Relaxed surfaces of MoO5Li4 (P-1)

Miller indices refer to the conventional cell with roughly a = 5.1 Å, b = 7.7 Å, c = 5.1 Å, alpha = 101.8°, beta = 101.3°, gamma = 108.6°. A slab's termination, or an adsorbate's site, needn't be the most stable one. Unless it was free, the lattice is the bulk crystal's, which may come from another functional.

A (010) slab (32 Li, 8 Mo and 40 O atoms), relaxed in r2SCAN:
80
Lattice="6.4246 0 0 0.1047 7.8654 0 0 0 28.4985" pbc="T T F"
Li 4.773 0.293 7.638
O 6.169 4.453 7.779
O 2.965 0.541 7.898
Li 1.186 1.147 8.239
Li 4.338 4.99 8.182
O 5.72 1.692 8.368
O 2.484 5.606 8.363
Li 0.344 6.039 8.896
O 4.862 6.749 8.923
Li 3.488 2.142 9
O 1.591 2.77 9.119
Mo 6.237 3.301 9.109
Mo 2.978 7.086 9.196
O 4.432 3.719 9.658
O 1.235 7.665 9.65
Li 5.622 0.448 10.132
Li 2.42 4.32 10.104
O 0.395 4.777 10.423
O 3.59 0.874 10.516
Li 1.695 1.582 10.844
Li 4.967 5.474 10.813
O 3.113 6.242 10.974
O 6.268 2.312 11.118
Li 4.28 2.788 11.452
Li 1.089 6.644 11.458
O 5.52 7.242 11.823
O 2.257 3.31 11.864
Mo 0.467 3.777 12.295
Mo 3.787 7.85 12.271
O 1.832 0.374 12.483
O 5.082 4.323 12.512
Li 6.327 0.924 12.856
Li 3.112 4.873 12.865
O 4.249 1.46 13.143
O 1.059 5.363 13.056
Li 2.357 2.124 13.501
Li 5.606 6.018 13.461
O 3.698 6.66 13.697
O 0.438 2.73 13.797
Li 1.803 7.112 14.165
Li 4.966 3.345 14.333
O 6.331 7.727 14.702
O 3.071 3.797 14.802
Li 4.307 0.468 14.998
Li 1.162 4.439 15.037
O 2.415 1.131 15.355
O 5.71 5.094 15.443
Li 0.337 1.667 15.643
Li 3.657 5.584 15.634
O 4.832 2.217 16.015
O 1.687 6.133 15.987
Mo 2.982 2.607 16.227
Mo 6.302 6.68 16.204
O 4.511 7.147 16.634
O 1.249 3.215 16.675
Li 5.679 3.813 17.04
Li 2.489 7.668 17.046
O 0.396 0.279 17.38
O 3.656 4.215 17.524
Li 4.969 1.009 17.654
Li 1.801 4.982 17.686
O 3.073 1.717 17.983
O 6.373 5.68 18.076
Li 1.042 2.143 18.367
Li 4.348 6.137 18.395
O 5.534 2.792 18.848
O 2.337 6.738 18.84
Mo 3.79 3.37 19.303
Mo 0.531 7.155 19.39
O 5.178 7.687 19.38
Li 3.176 0.449 19.499
O 1.907 3.708 19.576
Li 6.425 4.418 19.602
O 0.944 0.9 20.131
O 4.285 4.851 20.136
Li 5.478 1.444 20.26
Li 2.431 5.466 20.316
O 3.699 2.051 20.601
O 0.599 6.004 20.719
Li 1.891 2.298 20.861

A (010) slab (16 Li, 4 Mo and 20 O atoms), relaxed in r2SCAN with the first 15 atoms held:
40
Lattice="5.0449 0 0 -1.0208 5.0082 0 0 0 27.9744" pbc="T T F"
Li 1.537 0.023 11.456
O 3.887 3.817 11.85
Mo 2.324 2.841 12.284
O 0.853 1.659 12.495
Li 4.234 0.523 12.836
O 1.514 4.222 13.125
Li -0.2 3.135 13.474
O 3.185 2.05 13.725
Li 1.587 0.905 14.249
O 4.014 4.767 14.773
Li 2.354 3.683 15.024
O 0.64 2.596 15.373
Li 3.986 1.287 15.663
O 2.322 0.15 16.004
Mo -0.17 3.977 16.215
Li 2.819 3.843 7.61
O 1.471 2.614 7.847
Li -0.103 1.595 8.21
O 3.329 0.454 8.275
O 3.88 3.006 8.914
Li 0.528 3.971 8.966
Mo 2.421 1.746 9.195
O 0.894 0.702 9.601
Li 3.22 4.579 10.129
O 1.585 3.289 10.44
O 3.173 1.292 10.938
Li -0.142 2.309 10.87
O 3.314 2.951 16.558
Li 1.598 1.74 17.073
O 0.019 0.457 17.38
Li 2.292 4.53 17.694
O 0.555 3.453 17.951
Li 3.932 2.191 18.425
O 2.25 1.03 18.789
O 3.262 3.856 19.345
Mo -0.298 4.968 19.351
Li 1.51 2.71 19.618
O -0.123 1.34 20.079
Li 3.279 0.268 20.296
O 0.683 4.212 20.612

A (21-1) slab (40 Li, 10 Mo and 50 O atoms), relaxed in r2SCAN:
100
Lattice="8.2228 0 0 -2.1064 10.1437 0 0 0 26.9635" pbc="T T F"
O 0.976 0.023 7.16
Mo 1.087 0.013 8.842
O 6.936 4.126 9.121
Li 1.029 3.844 9.235
O 3.288 4.012 9.176
Li 3.111 5.846 9.226
Li -1.186 6.181 9.223
O -1.081 8.278 9.235
O 0.842 10.126 9.228
Li 5.034 0.334 9.346
O 1.009 1.866 9.259
Li 3.052 2.043 9.339
Li 7.191 2.024 9.308
O 5.141 2.218 9.266
O 5.03 5.971 9.285
O 1.097 6.18 9.336
Li 5.305 8.057 9.434
Li 0.76 8.196 9.384
O 5.221 10.112 9.381
Mo 5.141 4.066 9.545
Mo 1.069 6.095 11.148
Li 0.965 2.033 11.25
O 5.15 4.06 11.333
O 1.026 4.205 11.264
Li 0.973 10.012 11.299
O 3.212 10.113 11.255
O 7.196 1.891 11.398
Li 5.224 1.954 11.4
O -0.852 6.096 11.434
O 2.912 6.086 11.444
Li 5.016 6.233 11.427
O 1.052 7.985 11.359
Li -1.057 8.122 11.355
O 5.062 8.211 11.373
O -1.225 10.116 11.35
O 3.059 2.016 11.496
Li 7.278 3.99 11.476
Li 3.005 4.08 11.452
Mo 5.114 10.129 11.479
Li 3.055 8.135 11.685
Mo 3.115 1.985 13.3
O 5.112 10.111 13.322
O 0.9 6.055 13.354
O 5.345 6.058 13.422
Li 5.174 8.057 13.436
Li 5.131 0.006 13.527
O 3.096 0.116 13.461
O 4.961 2.005 13.542
Li 7.266 2.113 13.454
O 3.08 3.883 13.493
Li 1.041 4.032 13.482
Li 5.153 4.032 13.482
O 7.226 4.18 13.47
Li 3.04 5.95 13.51
O -1.013 7.947 13.503
Li 0.985 8.165 13.473
Li -1.008 10.042 13.49
O 1.183 2.008 13.61
O 3.087 8.096 13.641
Mo -1.032 6.078 13.663
Li 5.145 10.072 15.279
Li 5.29 1.831 15.536
O 2.935 1.967 15.529
O 7.394 1.977 15.519
Li 7.301 3.983 15.511
Li 3.028 4.073 15.487
O -0.976 6.047 15.467
Mo 3.086 8.078 15.484
O 1.031 0.078 15.604
O 5.156 4.003 15.63
Li 5.082 6.109 15.564
O 3.109 6.172 15.565
O 1.201 8.091 15.613
O 3.137 9.996 15.591
Li 1.034 10.085 15.608
O 1.057 3.858 15.699
Li 1.118 6.03 15.713
O 4.988 8.093 15.709
Li -0.997 8.195 15.665
Mo 1.014 1.968 15.815
Mo 5.165 3.997 17.418
Li 5 0.006 17.529
O 0.986 1.883 17.627
Li -0.969 6.021 17.625
Li 5.272 7.729 17.617
O 2.979 8.095 17.583
Li -0.784 10.011 17.579
Li 3.269 1.882 17.74
O 5.276 2.092 17.679
Li 7.195 2.217 17.737
Li 1.054 4.219 17.729
O 5.165 5.845 17.697
Li 3.115 6.039 17.656
O 1.074 6.197 17.705
O -0.865 8.08 17.736
O 1.058 9.929 17.728
O 3.37 3.937 17.842
O 7.018 4.051 17.788
Mo 0.996 8.05 18.121
O 1.107 8.04 19.804

A (11-1) slab (32 Li, 8 Mo and 40 O atoms), relaxed in r2SCAN:
80
Lattice="6.4246 0 0 0.01 8.2228 0 0 0 27.3776" pbc="T T F"
O 1.051 0.975 7.405
Li 1.25 3.194 7.389
O 1.34 5.136 7.352
Li 1.251 7.08 7.418
O 3.027 3.278 8.029
O 3.045 6.989 8.015
Li 3.09 0.982 8.144
Mo 2.914 5.135 8.339
O 4.753 5.124 8.668
O 4.963 1.02 8.761
Li 4.797 7.175 8.822
Li 4.78 3.084 8.867
Mo 0.376 1.051 9.048
Li 0.177 5.143 9.247
O 0.316 2.909 9.296
O 0.305 7.335 9.369
O 2.095 1.024 9.918
O 2.283 5.145 10.013
Li 2.188 2.988 10.054
Li 2.29 7.287 10.123
Li 4.131 0.974 10.648
Li 4.249 5.229 10.739
O 4.137 3.064 10.829
O 4.291 7.218 10.791
O 6.122 0.888 11.245
O 6.117 5.357 11.287
Li 6.214 3.067 11.36
Mo 6.042 7.209 11.536
Li 1.586 1.052 11.964
Li 1.569 5.162 11.991
O 1.46 7.216 11.966
O 1.714 3.108 12.065
Mo 3.554 3.158 12.544
Li 3.379 7.226 12.653
O 3.453 1.193 12.801
O 3.482 4.999 12.752
O 5.474 7.249 13.247
O 5.298 3.109 13.271
Li 5.374 5.114 13.387
Li 5.458 1.128 13.461
Li 0.862 3.062 13.917
Li 0.956 7.298 13.99
O 1.022 1.081 14.106
O 0.855 5.163 14.131
O 2.866 2.997 14.577
O 2.848 7.413 14.625
Li 2.951 5.186 14.724
Mo 2.766 1.031 14.833
O 4.606 1.081 15.312
Li 4.734 3.137 15.414
O 4.87 5.196 15.412
Li 4.761 7.251 15.386
Mo 0.288 5.204 15.842
Li 0.106 1.123 16.017
O 0.197 3.301 16.133
O 0.213 7.055 16.091
O 2.183 1.126 16.548
O 2.039 5.194 16.587
Li 2.081 7.183 16.638
Li 2.189 3.216 16.729
Li 4.132 1.201 17.324
Li 4.04 5.125 17.254
O 4.047 7.268 17.365
O 4.225 3.165 17.459
O 6.025 5.077 18.009
O 6.004 1.281 18.081
Li 6.153 7.27 18.131
Mo 5.944 3.139 18.329
Li 1.54 1.106 18.51
O 1.357 3.169 18.617
Li 1.533 5.237 18.556
O 1.577 7.288 18.71
Mo 3.416 7.277 19.038
Li 3.23 3.208 19.234
O 3.293 0.912 19.349
O 3.285 5.423 19.362
Li 5.07 0.995 19.988
O 5.269 3.214 19.973
Li 5.079 5.332 19.96
O 4.99 7.276 20.026

A (10-1) slab (48 Li, 12 Mo and 60 O atoms), relaxed in r2SCAN:
120
Lattice="7.652 0 0 -2.3626 11.71 0 0 0 26.5463" pbc="T T F"
O 4.349 3.886 7.319
O -0.622 9.705 7.294
Li 0.492 1.341 7.675
Li 6.01 7.927 8.044
Li 3.393 2.165 8.104
O 2.177 5.637 8.218
Li 0.912 8.881 8.227
O 4.863 11.501 8.162
O 2.094 0.627 8.355
Li 5.832 3.136 8.402
O 4.807 6.461 8.446
Mo 3.846 4.92 8.654
Mo -1.126 10.671 8.67
O 5.013 1.464 8.845
O 0.009 7.335 8.831
Li 3.737 9.888 8.846
Li 1.112 4.088 8.913
O -0.164 2.415 9.073
O 2.47 8.313 9.191
O 5.435 9.281 9.442
O 2.776 3.417 9.47
Li 3.715 0.103 9.591
Li 6.384 5.91 9.611
Mo 1.484 6.819 9.838
Mo 6.458 0.925 9.883
O 5.242 4.316 9.875
O 0.248 10.201 9.858
Li 4.217 7.627 10.018
Li 1.593 1.839 10.086
O 0.492 5.221 10.312
O 3.151 11.059 10.289
O 0.422 0.172 10.58
Li 4.249 2.776 10.563
O 3.076 6.027 10.594
Li -0.708 8.569 10.565
Li -0.653 3.652 10.865
Li 2.041 9.419 10.905
O 3.191 1.079 11.234
O 5.837 6.938 11.221
Li 2.122 4.357 11.28
Li 4.78 10.208 11.331
O 6.033 1.812 11.394
O 1.013 7.653 11.398
Li 4.676 5.157 11.651
Li -0.3 11.017 11.707
Li 4.94 0.194 12.146
O 1.114 2.764 12.06
Li -0.032 6.047 12.083
O 3.763 8.619 12.061
O -1.319 9.363 12.339
O 3.686 3.507 12.357
Li 2.594 6.935 12.546
Li -0.039 1.089 12.579
O 6.61 4.407 12.718
O 1.615 10.252 12.714
Mo 2.765 1.906 12.8
Mo 5.405 7.758 12.777
O 1.466 5.263 13.152
O 4.108 11.118 13.15
Li 5.4 2.871 13.273
Li 0.392 8.726 13.273
O 1.681 0.48 13.394
O 4.328 6.335 13.396
Mo 0.382 3.836 13.746
O 4.189 1.336 13.829
O -0.83 7.201 13.832
Mo 3.032 9.695 13.769
Li 3.187 4.654 13.968
Li -1.81 10.518 14.001
O 7.114 2.236 14.19
O 2.104 8.09 14.208
Li 5.859 5.549 14.401
O 2.034 2.979 14.486
O 4.674 8.834 14.485
Li 0.817 11.405 14.463
Li 1.084 6.436 14.84
Li 6.124 0.586 14.895
O -0.228 9.8 15.148
O 4.766 3.93 15.152
Li 3.657 7.245 15.215
Li 1.025 1.386 15.266
O -0.043 4.663 15.313
O 2.6 10.515 15.325
Li -1.256 8.034 15.641
Li 3.8 2.091 15.681
Li 6.55 2.967 15.984
O 2.726 5.57 15.966
Li 1.492 8.884 15.982
O -2.291 11.426 15.952
O 2.656 0.522 16.235
O 5.285 6.394 16.258
Li 1.554 3.903 16.46
Li 4.22 9.826 16.528
O 5.557 1.427 16.671
Mo 4.342 4.818 16.663
O 0.537 7.252 16.689
Mo -0.699 10.633 16.709
Li 2.053 11.543 16.935
Li -0.568 5.64 16.955
O 0.372 2.326 17.076
O 3.002 8.172 17.104
O -1.685 9.139 17.355
O 3.312 3.327 17.473
Li 2.035 1.655 17.634
O 5.787 4.279 17.702
Li 4.7 7.565 17.7
O 0.776 10.118 17.715
Mo 6.953 0.823 17.892
Mo 1.911 6.782 17.876
Li 4.968 2.607 18.144
O 3.63 10.992 18.101
O 1.054 5.115 18.191
O 0.97 0.106 18.328
Li -0.127 8.572 18.319
Li -0.246 3.577 18.442
O 3.574 5.952 18.385
Li 2.427 9.525 18.502
Li 2.655 4.402 18.871
O 6.45 1.857 19.228
O 1.406 7.748 19.252
